Relaxed structures from a DFT study of H2O adsorbed on hydroxylated α-Al2O3(0001), with 5.1 terminal OH and 5.1 bridging OH per nm²

They can include metastable forms and reference structures, such as a clean host or a free molecule. Learned potentials proposed many of the starting structures, and made any amorphous part.

A slab (Al56H30O99), relaxed in r2SCAN+rVV10 with the first 56 atoms held:
185
Lattice="12.5758 0 0 -6.2879 10.891 0 0 0 29" pbc="T T F"
H 12.078 0.426 5.001
H 7.579 1.984 5.002
H 3.086 3.545 5.004
H -1.402 5.098 5.001
H 6.686 6.653 5.001
H 2.189 8.203 5
H -2.3 9.76 5
O 7.993 1.371 5.608
O 3.509 2.935 5.607
O -0.982 4.489 5.608
O 7.103 6.043 5.608
O 2.608 7.595 5.608
O -1.886 9.149 5.608
O 6.199 10.703 5.608
H 1.772 1.181 7.071
H 9.855 2.739 7.071
H 5.361 4.297 7.069
H 0.868 5.855 7.068
H -3.622 7.409 7.069
H 4.464 8.963 7.069
H -0.028 10.52 7.068
Al 7.934 1.521 7.303
Al 3.443 3.078 7.303
Al -1.048 4.633 7.303
Al 7.036 6.189 7.303
Al 2.545 7.744 7.303
Al -1.947 9.3 7.302
Al 6.138 10.855 7.303
O 1.209 1.086 7.858
O 9.293 2.642 7.858
O 4.803 4.198 7.859
O 0.311 5.755 7.858
O -4.18 7.31 7.858
O 3.904 8.866 7.857
O -0.588 10.422 7.856
O 10.981 0.625 8.012
O 3.784 1.529 8.037
O 6.489 2.181 8.012
O -0.707 3.085 8.038
O 1.997 3.737 8.011
O 7.378 4.64 8.038
O -2.493 5.293 8.012
O 2.887 6.196 8.038
O 5.591 6.848 8.012
O -1.605 7.752 8.038
O 1.1 8.405 8.012
O 6.479 9.307 8.038
O -3.392 9.96 8.012
O 1.988 10.864 8.038
Al 5.336 1.127 8.858
Al 0.845 2.683 8.858
Al 8.929 4.239 8.858
Al 4.438 5.795 8.858
Al -0.054 7.351 8.858
Al -4.545 8.906 8.858
Al 3.539 10.462 8.858
Al 2.733 0.52 9.204
Al 10.818 2.076 9.203
Al 6.325 3.632 9.201
Al 1.833 5.188 9.202
Al -2.657 6.745 9.203
Al 5.427 8.3 9.202
Al 0.935 9.856 9.202
O 4.304 0.079 10.099
O 6.745 0.549 10.127
O 9.608 0.965 10.139
O -0.186 1.635 10.1
O 2.254 2.103 10.128
O 5.116 2.521 10.139
O 7.898 3.191 10.098
O 10.34 3.66 10.129
O 0.624 4.076 10.14
O 3.407 4.746 10.098
O 5.848 5.215 10.127
O 8.709 5.632 10.14
O -1.086 6.304 10.1
O 1.355 6.771 10.128
O 4.217 7.187 10.14
O 6.999 7.859 10.097
O -3.135 8.329 10.132
O -0.275 8.743 10.142
O 2.508 9.414 10.096
O 4.95 9.884 10.129
O -4.765 10.298 10.141
Al 12.563 0.005 10.957
Al 8.07 1.56 10.95
Al 3.577 3.114 10.954
Al -0.912 4.672 10.955
Al 7.17 6.229 10.951
Al 2.678 7.783 10.952
Al -1.811 9.34 10.965
Al 5.403 1.032 11.46
Al 0.917 2.582 11.466
Al 9 4.144 11.461
Al 4.505 5.697 11.46
Al 0.011 7.256 11.463
Al -4.475 8.813 11.463
Al 3.611 10.366 11.459
O 8.361 0.071 12.269
O 11.22 0.488 12.289
O 1.09 0.95 12.324
O 3.869 1.631 12.272
O 6.729 2.044 12.288
O 9.174 2.513 12.319
O -0.623 3.183 12.279
O 2.237 3.606 12.284
O 4.681 4.069 12.321
O 7.461 4.737 12.275
O -2.254 5.157 12.29
O 0.187 5.625 12.321
O 2.967 6.293 12.276
O 5.829 6.709 12.284
O 8.273 7.181 12.32
O -1.523 7.857 12.285
O 1.338 8.266 12.286
O 3.78 8.735 12.317
O 6.559 9.404 12.276
O -3.156 9.823 12.297
O -0.71 10.294 12.318
Al 2.668 0.512 13.247
Al 10.746 2.071 13.221
Al 6.251 3.626 13.217
Al 1.757 5.181 13.22
Al -2.73 6.744 13.219
Al 5.351 8.293 13.214
Al 0.861 9.848 13.21
Al 8.144 1.466 13.545
Al 3.648 3.022 13.548
Al 7.238 6.13 13.546
Al 2.747 7.687 13.55
Al -0.846 4.579 13.555
Al -1.752 9.268 13.577
Al -6.237 10.8 13.554
O 7 0.409 14.395
O 9.689 1.061 14.38
O 2.486 1.98 14.386
O 5.197 2.614 14.39
O -2 3.528 14.41
O 0.702 4.174 14.387
O 6.088 5.078 14.405
O 8.786 5.732 14.381
O 1.593 6.638 14.406
O 4.296 7.282 14.377
O -2.897 8.192 14.418
O -0.194 8.847 14.385
O 5.183 9.748 14.408
O -4.702 10.385 14.395
O 6.862 7.723 14.546
O -0.316 1.508 14.56
O 7.773 3.06 14.559
O 3.282 4.615 14.566
O -1.213 6.175 14.561
O 2.38 9.28 14.552
O -2.13 10.859 14.564
Al 5.541 1.047 15.082
Al 1.051 2.624 15.119
Al 9.128 4.184 15.115
Al 4.641 5.736 15.114
Al 0.147 7.296 15.115
Al -4.354 8.835 15.105
Al 3.734 10.402 15.112
H 7.207 2.959 15.342
H 6.303 7.625 15.336
H 1.823 9.181 15.341
H 11.711 1.402 15.354
H 2.725 4.503 15.355
H -1.767 6.073 15.353
H -2.68 10.871 15.442
O 5.611 1.107 16.812
O 1.047 2.705 16.822
O 9.057 4.335 16.812
O 4.603 5.899 16.81
O 0.077 7.431 16.812
O -4.484 8.817 16.83
O 3.623 10.536 16.808
O 3.064 0.26 16.876
H -3.605 10.304 17.198
H 3.927 0.433 17.299
H 6.336 0.66 17.253
H 1.577 2.039 17.269
H -4.23 8.041 17.332
H 9.499 3.74 17.415
H 5.013 5.282 17.414
H 0.496 6.814 17.41
H 4.024 9.919 17.419

A slab (Al56H30O99), relaxed in r2SCAN+rVV10 with the first 56 atoms held:
185
Lattice="12.5758 0 0 -6.2879 10.891 0 0 0 29" pbc="T T F"
H 12.078 0.426 5.001
H 7.579 1.984 5.002
H 3.086 3.545 5.004
H -1.402 5.098 5.001
H 6.686 6.653 5.001
H 2.189 8.203 5
H -2.3 9.76 5
O 7.993 1.371 5.608
O 3.509 2.935 5.607
O -0.982 4.489 5.608
O 7.103 6.043 5.608
O 2.608 7.595 5.608
O -1.886 9.149 5.608
O 6.199 10.703 5.608
H 1.772 1.181 7.071
H 9.855 2.739 7.071
H 5.361 4.297 7.069
H 0.868 5.855 7.068
H -3.622 7.409 7.069
H 4.464 8.963 7.069
H -0.028 10.52 7.068
Al 7.934 1.521 7.303
Al 3.443 3.078 7.303
Al -1.048 4.633 7.303
Al 7.036 6.189 7.303
Al 2.545 7.744 7.303
Al -1.947 9.3 7.302
Al 6.138 10.855 7.303
O 1.209 1.086 7.858
O 9.293 2.642 7.858
O 4.803 4.198 7.859
O 0.311 5.755 7.858
O -4.18 7.31 7.858
O 3.904 8.866 7.857
O -0.588 10.422 7.856
O 10.981 0.625 8.012
O 3.784 1.529 8.037
O 6.489 2.181 8.012
O -0.707 3.085 8.038
O 1.997 3.737 8.011
O 7.378 4.64 8.038
O -2.493 5.293 8.012
O 2.887 6.196 8.038
O 5.591 6.848 8.012
O -1.605 7.752 8.038
O 1.1 8.405 8.012
O 6.479 9.307 8.038
O -3.392 9.96 8.012
O 1.988 10.864 8.038
Al 5.336 1.127 8.858
Al 0.845 2.683 8.858
Al 8.929 4.239 8.858
Al 4.438 5.795 8.858
Al -0.054 7.351 8.858
Al -4.545 8.906 8.858
Al 3.539 10.462 8.858
Al 2.733 0.519 9.202
Al 10.817 2.077 9.203
Al 6.325 3.633 9.201
Al 1.833 5.189 9.202
Al -2.657 6.745 9.205
Al 5.427 8.3 9.202
Al 0.935 9.855 9.203
O 4.305 0.079 10.097
O 6.746 0.548 10.126
O 9.608 0.965 10.137
O -0.187 1.637 10.099
O 2.253 2.105 10.126
O 5.116 2.521 10.137
O 7.898 3.192 10.097
O 10.341 3.661 10.133
O 0.623 4.077 10.142
O 3.405 4.747 10.097
O 5.848 5.215 10.126
O 8.71 5.631 10.142
O -1.086 6.304 10.104
O 1.354 6.771 10.13
O 4.217 7.187 10.139
O 7 7.858 10.096
O -3.134 8.328 10.13
O -0.275 8.743 10.143
O 2.508 9.413 10.098
O 4.948 9.883 10.126
O -4.765 10.3 10.138
Al 8.07 1.56 10.947
Al 3.577 3.115 10.947
Al 12.562 0.003 10.951
Al -0.912 4.673 10.96
Al 7.169 6.228 10.954
Al 2.679 7.782 10.954
Al -1.812 9.341 10.963
Al 5.404 1.032 11.457
Al 0.914 2.584 11.461
Al 9 4.147 11.462
Al 4.506 5.699 11.459
Al 0.011 7.256 11.467
Al -4.475 8.81 11.462
Al 3.612 10.362 11.46
O 8.36 0.07 12.269
O 11.22 0.489 12.283
O 1.089 0.955 12.318
O 3.867 1.631 12.267
O 6.729 2.044 12.284
O 9.174 2.515 12.316
O -0.62 3.186 12.288
O 2.231 3.604 12.286
O 4.683 4.068 12.315
O 7.462 4.739 12.279
O -2.253 5.16 12.298
O 0.187 5.623 12.332
O 2.967 6.294 12.274
O 5.829 6.706 12.282
O 8.275 7.179 12.317
O -1.525 7.857 12.289
O 1.338 8.267 12.289
O 3.783 8.732 12.32
O 6.558 9.405 12.267
O -3.154 9.823 12.289
O -0.711 10.296 12.316
Al 2.667 0.508 13.232
Al 10.743 2.071 13.217
Al 6.253 3.629 13.217
Al 1.763 5.182 13.225
Al -2.736 6.754 13.228
Al 5.359 8.285 13.228
Al 0.858 9.848 13.208
Al 8.142 1.466 13.539
Al 3.649 3.023 13.535
Al 6.343 10.791 13.54
Al -0.852 4.587 13.563
Al 7.242 6.136 13.554
Al 2.75 7.688 13.551
Al -1.757 9.268 13.577
O 6.999 0.409 14.396
O 9.685 1.063 14.376
O 2.492 1.98 14.385
O 5.193 2.618 14.381
O -1.999 3.527 14.417
O 0.695 4.174 14.416
O 6.09 5.083 14.413
O 8.794 5.729 14.389
O 1.593 6.637 14.402
O 4.293 7.278 14.384
O -2.906 8.208 14.428
O -0.197 8.851 14.38
O 5.181 9.751 14.396
O -4.695 10.397 14.379
O -0.325 1.5 14.549
O 7.763 3.058 14.542
O 3.276 4.618 14.532
O 6.86 7.73 14.512
O -1.209 6.186 14.586
O 2.384 9.279 14.571
O -2.126 10.86 14.559
Al 5.541 1.054 15.073
Al 1.042 2.603 15.083
Al 9.12 4.174 15.115
Al 4.637 5.732 15.114
Al 0.157 7.31 15.118
Al -4.367 8.853 15.139
Al 3.74 10.405 15.108
H 11.706 1.358 15.341
H 7.21 2.959 15.335
H 2.762 4.499 15.346
H -1.799 6.112 15.354
H 6.38 7.634 15.354
H 1.821 9.169 15.355
H -2.683 10.862 15.423
O 5.592 1.155 16.801
O 1.209 2.4 16.782
O 9.013 4.233 16.814
O 4.443 5.749 16.807
O 0.187 7.495 16.812
O -4.776 8.614 16.777
O 3.718 10.588 16.806
O 3.075 0.218 16.896
H 2.409 0.934 16.924
H 3.915 0.616 17.212
H 6.246 0.644 17.282
H 9.33 3.546 17.397
H 5.018 5.293 17.418
H 0.71 6.95 17.398
H -4.379 9.167 17.45
H 4.157 9.967 17.388
H 0.7 2.799 17.484

A slab (Al56H30O99), relaxed in r2SCAN+rVV10 with the first 56 atoms held:
185
Lattice="12.5758 0 0 -6.2879 10.891 0 0 0 29" pbc="T T F"
H 12.078 0.426 5.001
H 7.579 1.984 5.002
H 3.086 3.545 5.004
H -1.402 5.098 5.001
H 6.686 6.653 5.001
H 2.189 8.203 5
H -2.3 9.76 5
O 7.993 1.371 5.608
O 3.509 2.935 5.607
O -0.982 4.489 5.608
O 7.103 6.043 5.608
O 2.608 7.595 5.608
O -1.886 9.149 5.608
O 6.199 10.703 5.608
H 1.772 1.181 7.071
H 9.855 2.739 7.071
H 5.361 4.297 7.069
H 0.868 5.855 7.068
H -3.622 7.409 7.069
H 4.464 8.963 7.069
H -0.028 10.52 7.068
Al 7.934 1.521 7.303
Al 3.443 3.078 7.303
Al -1.048 4.633 7.303
Al 7.036 6.189 7.303
Al 2.545 7.744 7.303
Al -1.947 9.3 7.302
Al 6.138 10.855 7.303
O 1.209 1.086 7.858
O 9.293 2.642 7.858
O 4.803 4.198 7.859
O 0.311 5.755 7.858
O -4.18 7.31 7.858
O 3.904 8.866 7.857
O -0.588 10.422 7.856
O 10.981 0.625 8.012
O 3.784 1.529 8.037
O 6.489 2.181 8.012
O -0.707 3.085 8.038
O 1.997 3.737 8.011
O 7.378 4.64 8.038
O -2.493 5.293 8.012
O 2.887 6.196 8.038
O 5.591 6.848 8.012
O -1.605 7.752 8.038
O 1.1 8.405 8.012
O 6.479 9.307 8.038
O -3.392 9.96 8.012
O 1.988 10.864 8.038
Al 5.336 1.127 8.858
Al 0.845 2.683 8.858
Al 8.929 4.239 8.858
Al 4.438 5.795 8.858
Al -0.054 7.351 8.858
Al -4.545 8.906 8.858
Al 3.539 10.462 8.858
Al 2.732 0.521 9.204
Al 10.817 2.076 9.204
Al 6.327 3.631 9.202
Al 1.833 5.189 9.202
Al -2.657 6.744 9.202
Al 5.426 8.3 9.203
Al 0.936 9.856 9.203
O 4.304 0.081 10.1
O 6.746 0.549 10.129
O 9.609 0.96 10.139
O -0.186 1.634 10.1
O 2.255 2.105 10.134
O 5.115 2.52 10.144
O 7.898 3.188 10.093
O 10.341 3.66 10.128
O 0.625 4.074 10.142
O 3.404 4.746 10.101
O 5.845 5.216 10.126
O 8.711 5.633 10.132
O -1.085 6.305 10.096
O 1.357 6.772 10.129
O 4.215 7.187 10.142
O 6.998 7.859 10.096
O -3.135 8.33 10.127
O -0.274 8.744 10.142
O 2.508 9.413 10.1
O 4.949 9.88 10.131
O -4.766 10.3 10.142
Al 7.176 6.227 10.942
Al 12.56 0.003 10.955
Al 8.073 1.56 10.955
Al 3.577 3.116 10.96
Al -0.914 4.675 10.958
Al 2.677 7.784 10.955
Al -1.814 9.339 10.955
Al 5.405 1.032 11.461
Al 0.91 2.588 11.465
Al 9.005 4.141 11.464
Al 4.506 5.698 11.459
Al 0.01 7.256 11.461
Al -4.473 8.807 11.463
Al 3.608 10.364 11.465
O 8.358 0.067 12.28
O 11.222 0.486 12.29
O 1.088 0.959 12.329
O 3.868 1.63 12.286
O 6.73 2.042 12.29
O 9.168 2.499 12.3
O -0.626 3.182 12.281
O 2.238 3.601 12.302
O 4.677 4.067 12.324
O 7.46 4.738 12.25
O -2.256 5.157 12.286
O 0.184 5.62 12.305
O 2.969 6.29 12.283
O 5.826 6.714 12.285
O 8.28 7.182 12.314
O -1.523 7.851 12.283
O 1.339 8.265 12.29
O 3.781 8.731 12.33
O 6.564 9.406 12.281
O -3.154 9.827 12.289
O -0.709 10.294 12.319
Al 2.658 0.515 13.224
Al 10.728 2.079 13.217
Al 6.266 3.621 13.199
Al 1.735 5.188 13.201
Al 5.353 8.291 13.226
Al 0.861 9.853 13.221
Al -2.718 6.732 13.262
Al 7.247 6.134 13.518
Al -1.743 9.248 13.549
Al 8.15 1.476 13.562
Al 3.655 3.023 13.565
Al -0.873 4.578 13.561
Al 2.737 7.683 13.556
Al 6.336 10.801 13.553
O 6.994 0.417 14.412
O 9.696 1.039 14.376
O 2.496 1.975 14.425
O 5.214 2.619 14.386
O 10.524 3.514 14.388
O 0.699 4.172 14.377
O 6.1 5.066 14.36
O 8.761 5.749 14.368
O 1.583 6.627 14.404
O 4.284 7.275 14.403
O -2.894 8.211 14.415
O -0.195 8.841 14.377
O 5.191 9.741 14.413
O -4.69 10.397 14.393
O 6.859 7.722 14.544
O -2.111 10.85 14.548
O -0.317 1.502 14.567
O 7.839 3.059 14.578
O 3.304 4.612 14.623
O -1.22 6.145 14.574
O 2.38 9.27 14.579
Al 5.544 1.066 15.116
Al 1.034 2.625 15.106
Al 4.679 5.725 15.084
Al 0.111 7.276 15.101
Al -4.355 8.837 15.107
Al 3.741 10.391 15.117
Al 9.152 4.292 15.249
H 11.677 1.408 15.338
H 7.239 2.933 15.327
H -2.66 10.747 15.342
H 2.678 4.515 15.357
H -1.679 5.816 15.448
H 6.345 7.581 15.357
H 1.812 9.152 15.359
O -2.354 4.963 16.555
O 7.764 4.468 16.721
H 6.87 4.88 16.665
O 5.177 5.744 16.74
O 5.44 1.153 16.816
O 0.918 2.83 16.803
H -1.622 4.407 16.841
O 0.172 7.509 16.795
O -4.473 8.867 16.815
O 3.711 10.535 16.819
H 5.887 0.533 17.391
H 1.289 2.212 17.431
H 8.258 4.898 17.431
H 0.388 6.823 17.424
H -3.851 8.386 17.359
H 4.246 9.999 17.401
H 4.713 6.104 17.495
